Relaxed surfaces of MnWO4 (P2/c)

Miller indices refer to the conventional cell with roughly a = 4.8 Å, b = 5.8 Å, c = 5.0 Å, beta = 91.1°. A slab's termination, or an adsorbate's site, needn't be the most stable one. Unless it was free, the lattice is the bulk crystal's, which may come from another functional.

A (010) slab with OH added as an adsorbate (HMn8O33W8, net moment 1 μB), relaxed in r2SCAN with the first 30 atoms held:
50
Lattice="4.9811 0 0 0.1725 9.5547 0 0 0 24.7964" pbc="T T F"
O 2.878 1.139 6.114
O 4.68 3.638 6.114
O 2.964 5.916 6.114
O 4.767 8.416 6.114
Mn 1.288 2.389 6.585
Mn 1.375 7.166 6.585
W 3.736 0 7.181
W 3.822 4.777 7.181
O 0.274 1.043 7.683
O 2.303 3.734 7.683
O 0.36 5.821 7.683
O 2.39 8.511 7.683
O 2.784 1.018 8.866
O 4.774 3.76 8.866
O 2.87 5.795 8.866
O 4.86 8.537 8.866
W 1.245 0 9.326
W 1.332 4.777 9.326
Mn 3.779 2.389 10.091
Mn 3.865 7.166 10.092
O 0.528 1.209 10.44
O 2.049 3.568 10.44
O 0.614 5.987 10.439
O 2.135 8.345 10.439
O 3.019 1.209 11.857
O 4.539 3.568 11.857
O 3.105 5.987 11.857
O 4.626 8.345 11.857
Mn 1.288 2.389 12.205
Mn 1.375 7.166 12.205
W 3.772 0.022 12.971
W 3.798 4.756 12.975
O 0.339 1.003 13.398
O 2.238 3.767 13.376
O 0.366 5.781 13.441
O 2.389 8.574 13.457
O 4.732 3.693 14.587
O 2.827 5.776 14.622
O 4.921 8.494 14.603
O 2.838 1.086 14.677
W 1.281 4.72 15.081
W 1.457 9.545 15.093
Mn 3.88 7.123 15.684
Mn 3.765 2.361 15.937
O 0.333 1.132 16.096
O 2.14 3.493 16.061
O 0.485 5.873 16.17
O 2.293 8.431 16.189
O 4.305 3.15 17.449
H 0.218 2.865 17.677

A (010) slab with OH added as an adsorbate (HMn8O33W8, net moment 1 μB), relaxed in HSE06+D4 with the first 30 atoms held:
50
Lattice="4.9811 0 0 0.1725 9.5547 0 0 0 24.7964" pbc="T T F"
O 2.878 1.139 6.114
O 4.68 3.638 6.114
O 2.964 5.916 6.114
O 4.767 8.416 6.114
Mn 1.288 2.389 6.585
Mn 1.375 7.166 6.585
W 3.736 0 7.181
W 3.822 4.777 7.181
O 0.274 1.043 7.683
O 2.303 3.734 7.683
O 0.36 5.821 7.683
O 2.39 8.511 7.683
O 2.784 1.018 8.866
O 4.774 3.76 8.866
O 2.87 5.795 8.866
O 4.86 8.537 8.866
W 1.245 0 9.326
W 1.332 4.777 9.326
Mn 3.779 2.389 10.091
Mn 3.865 7.166 10.092
O 0.528 1.209 10.44
O 2.049 3.568 10.44
O 0.614 5.987 10.439
O 2.135 8.345 10.439
O 3.019 1.209 11.857
O 4.539 3.568 11.857
O 3.105 5.987 11.857
O 4.626 8.345 11.857
Mn 1.288 2.389 12.205
Mn 1.375 7.166 12.205
W 3.761 0.022 12.952
W 3.788 4.756 12.95
O 0.326 0.997 13.362
O 2.251 3.787 13.382
O 0.35 5.746 13.447
O 2.4 8.56 13.439
O 2.82 1.08 14.56
O 4.727 3.691 14.646
O 2.806 5.83 14.57
O 4.918 8.559 14.597
W 1.296 0.058 15.06
W 1.298 4.781 15.061
Mn 3.852 7.209 15.647
Mn 3.803 2.421 15.899
O 0.445 1.284 16.024
O 2.242 3.649 16.057
O 0.48 5.878 16.163
O 2.248 8.478 16.157
O 3.279 1.657 17.418
H 2.387 1.935 17.653
